Relaxed structures: Hf3Si2 on BP(001)

The contact is strained to fit the semiconductor's face, in one or more orientations, and the learned potential PET-MAD chose the terminations. DFT then relaxed each cell, with the semiconductor's middle held.

A periodic cell with two interfaces (B50Hf28P57Si16), relaxed in r2SCAN:
151
Lattice="3.2046 6.4092 0 -6.4092 3.2046 0 -1.1627 3.0045 41.2503" pbc="T T T"
B 0 0 0
B -3.205 3.205 0
B 0 3.205 0
B -3.205 6.409 0
B 0 6.409 0
P 0 1.602 1.133
P -3.205 4.807 1.133
P 0 4.807 1.133
P -3.205 8.011 1.133
P 0 8.011 1.133
B -1.602 1.602 2.266
B -4.807 4.807 2.266
B -1.602 4.807 2.266
B 1.602 4.807 2.266
B -1.602 8.011 2.266
P -4.807 3.205 3.399
P -1.602 3.205 3.399
P -4.807 6.409 3.399
P -1.602 6.409 3.399
P 1.602 6.409 3.399
B -3.207 3.199 4.538
B -0.001 3.214 4.537
B -3.204 6.408 4.534
B 0.002 6.41 4.539
B -3.205 9.62 4.537
P -0.008 1.618 5.672
P -3.204 4.8 5.667
P 0.002 4.812 5.679
P -3.213 8.015 5.663
P 0.011 8.006 5.683
B -1.59 1.611 6.85
B -4.814 4.848 6.788
B -1.604 4.758 6.811
B 1.607 4.845 6.821
B -1.613 7.987 6.78
P -4.822 3.217 7.846
P -1.625 6.345 7.903
P -4.805 6.471 7.944
P -1.576 3.184 8.032
P 1.614 6.436 8.008
B -3.279 3.232 9.019
B -3.204 6.409 9.061
B -0.063 6.365 9.065
B -3.119 9.637 9.093
B 0.075 3.258 9.194
P -0.498 8.001 10.02
P -3.528 4.798 10.17
P -2.89 7.986 10.205
P -5.875 4.791 10.255
P 0.093 4.889 10.406
P 0.67 7.841 11.823
Hf 1.966 5.576 12.323
Hf -1.657 6.189 12.34
Hf -0.518 2.956 12.386
Hf -4.34 3.685 12.446
Si -2.341 4.252 14.134
Si -2.375 8.181 14.092
Si -6.357 4.21 14.158
Si 0.069 4.984 14.174
Hf -4.359 6.206 14.165
Hf 0.423 7.816 14.355
Hf -4.306 3.567 15.933
Hf -0.596 2.954 15.955
Hf -1.721 6.265 15.957
Hf -4.391 8.841 15.95
Si -2.358 4.211 17.734
Si 0.047 5.008 17.73
Hf 0.45 7.811 17.697
Si -2.354 8.216 17.732
Si -3.163 10.612 17.725
Hf -4.358 6.209 17.755
Hf -0.604 2.956 19.51
Hf -4.312 3.554 19.509
Hf -1.705 6.262 19.509
Hf -4.414 8.867 19.51
Si -2.356 4.206 21.28
Si 0.05 5.01 21.285
Hf -4.356 6.212 21.256
Hf 0.449 7.813 21.307
Si -2.354 8.214 21.292
Si -3.155 10.619 21.291
Hf -0.59 2.977 23.063
Hf -4.295 3.564 23.054
Hf -1.716 6.24 23.062
Hf -4.42 8.857 23.054
Hf 0.449 7.813 24.735
Hf -4.36 6.209 24.774
Si -2.375 8.189 24.833
Si -3.139 10.641 24.833
Si -2.348 4.162 24.901
Si 0.041 5.056 24.901
Hf -0.633 2.918 26.645
Hf -1.676 6.3 26.644
Hf -4.397 9.083 26.611
Hf -1.119 9.749 26.607
P -4.36 6.209 27.396
P -1.16 4.608 28.686
P -1.191 7.859 28.7
P -4.333 10.969 28.699
P -4.355 4.471 28.885
P -4.373 7.945 28.885
B 0.443 7.812 29.832
B -2.72 4.599 29.906
B -6.009 7.818 29.906
B -2.739 7.836 29.924
B -2.785 10.992 29.923
P -5.98 6.206 31.04
P -2.752 6.212 31.039
P 0.429 6.228 31.028
P 0.455 9.394 31.028
P -2.762 9.414 31.081
B -1.162 2.998 32.179
B -4.366 6.21 32.165
B -1.161 6.216 32.176
B -4.377 9.422 32.183
B -1.147 9.404 32.185
P -4.364 4.607 33.307
P -1.161 4.608 33.309
P -4.369 7.812 33.308
P -1.157 7.809 33.319
P -4.369 11.017 33.319
B -2.764 4.609 34.445
B -5.969 7.808 34.446
B -2.765 7.812 34.446
B -2.762 11.016 34.446
B 0.441 7.813 34.454
P -5.968 6.208 35.583
P -2.764 6.21 35.581
P 0.441 6.209 35.582
P -2.765 9.414 35.58
P 0.439 9.415 35.584
B -1.162 3.005 36.717
B -4.365 6.209 36.717
B -1.162 6.208 36.717
B -4.367 9.413 36.717
B -1.164 9.415 36.717
P -4.367 4.607 37.851
P -1.163 4.607 37.851
P -4.367 7.811 37.851
P -1.163 7.811 37.851
P -4.367 11.016 37.851
B -2.765 4.607 38.984
B -5.97 7.811 38.984
B -2.765 7.811 38.984
B 0.44 7.811 38.984
B -2.765 11.016 38.984
P -5.97 6.209 40.117
P -2.765 6.209 40.117
P 0.44 6.209 40.117
P -2.765 9.414 40.117
P 0.44 9.414 40.117

A periodic cell with two interfaces (B45Hf28P54Si16), relaxed in r2SCAN:
143
Lattice="3.2046 6.4092 0 -6.4092 3.2046 0 -0.564 2.1851 39.3779" pbc="T T T"
B 0 0 0
B -3.205 3.205 0
B 0 3.205 0
B -3.205 6.409 0
B 0 6.409 0
P 0 1.602 1.133
P -3.205 4.807 1.133
P 0 4.807 1.133
P -3.205 8.011 1.133
P 0 8.011 1.133
B -1.602 1.602 2.266
B -4.807 4.807 2.266
B -1.602 4.807 2.266
B 1.602 4.807 2.266
B -1.602 8.011 2.266
P -4.807 3.205 3.399
P -1.602 3.205 3.399
P -4.807 6.409 3.399
P -1.602 6.409 3.399
P 1.602 6.409 3.399
B -3.204 3.214 4.526
B 0.001 3.199 4.534
B -3.203 6.422 4.534
B 0.003 6.407 4.526
B -3.202 9.617 4.538
P 0.004 8.015 5.644
P 0.002 1.599 5.682
P -3.206 4.822 5.661
P 0.009 4.8 5.661
P -3.196 8.023 5.682
B -1.625 1.587 6.79
B -4.796 4.829 6.82
B -1.598 4.819 6.773
B 1.606 4.793 6.816
B -1.567 8.039 6.796
P -1.618 3.206 7.883
P -1.572 6.43 7.898
P 1.564 6.385 7.946
P -4.756 3.237 7.955
P -4.791 6.415 7.992
B -0.062 3.24 9.036
B -3.205 9.612 8.999
B -3.134 3.247 9.129
B -3.118 6.411 9.072
B -0.038 6.389 9.134
P -0.213 1.602 10.044
P -2.984 8.045 10.115
P 0.019 8.027 10.242
P -0.428 4.747 10.271
P -2.696 4.88 10.261
P -5.259 4.782 11.67
P -4.116 7.92 11.947
Hf 1.676 7.268 12.16
Hf -1.586 8.661 12.248
Hf 0.041 3.946 13.034
Hf -3.186 5.531 13.042
Si -2.521 2.828 13.603
Si -5.817 4.371 13.818
Hf -0.506 6.848 14.415
Hf -3.713 8.427 14.481
Si -1.707 4.468 15.204
Si -4.922 6.058 15.256
Hf -1.089 1.782 15.699
Hf -4.238 3.338 15.653
Hf 0.533 4.951 16.694
Hf -2.662 6.54 16.702
Si -0.127 7.644 17.074
Si -3.318 9.238 17.081
Hf -2.135 3.652 17.944
Hf -5.316 5.254 17.929
Si -0.91 6.042 18.801
Si -4.125 7.645 18.799
Hf 1.64 7.141 19.147
Hf -1.565 8.742 19.161
Hf 0.038 3.939 20.229
Hf -3.167 5.541 20.231
Si -2.507 2.841 20.58
Si -5.721 4.447 20.585
Hf -0.492 6.848 21.458
Hf -3.722 8.461 21.457
Si -1.697 4.445 22.307
Si -4.915 6.061 22.301
Hf -1.058 1.743 22.691
Hf -4.257 3.357 22.671
Hf -2.654 6.565 23.736
Hf 0.561 4.99 23.771
Si -0.119 7.657 24.122
Si -3.298 9.253 24.141
Hf -2.064 3.629 24.916
Hf -5.314 5.279 24.904
Si -0.966 6.028 25.803
Si -4.086 7.621 25.809
Hf 1.574 7.1 26.253
Hf -1.575 8.707 26.355
Hf -3.256 5.411 27.091
Hf 0.144 4.014 27.216
P -5.758 4.456 27.366
P -2.417 2.968 27.454
P 1.043 5.714 29.148
P -2.107 8.146 29.114
P -5.438 5.639 29.178
P -2.12 5.864 29.297
P 1.049 8.141 29.271
B -3.735 8.583 30.234
B -0.57 2.138 30.335
B -3.774 5.438 30.282
B -0.529 5.467 30.346
B -0.564 8.486 30.318
P -3.759 3.771 31.358
P -0.593 3.799 31.409
P -3.817 7.019 31.442
P -3.71 10.155 31.446
P -0.548 6.987 31.549
B -2.182 3.792 32.545
B -5.4 7 32.572
B -2.193 6.996 32.596
B 1.078 6.975 32.605
B -2.13 10.184 32.563
P -5.367 5.387 33.697
P -2.186 5.384 33.707
P 1.036 5.382 33.728
P -2.161 8.597 33.718
P 1.054 8.598 33.703
B -0.557 2.188 34.84
B -3.775 5.389 34.845
B -0.574 5.389 34.844
B -0.555 8.591 34.842
B -3.766 8.593 34.851
P -3.769 3.787 35.979
P -0.564 3.787 35.979
P -3.769 6.992 35.979
P -0.564 6.992 35.979
P -3.769 10.197 35.979
B -2.166 3.787 37.112
B -5.371 6.992 37.112
B -2.166 6.992 37.112
B 1.038 6.992 37.112
B -2.166 10.197 37.112
P -5.371 5.39 38.245
P -2.166 5.39 38.245
P 1.038 5.39 38.245
P -2.166 8.594 38.245
P 1.038 8.594 38.245
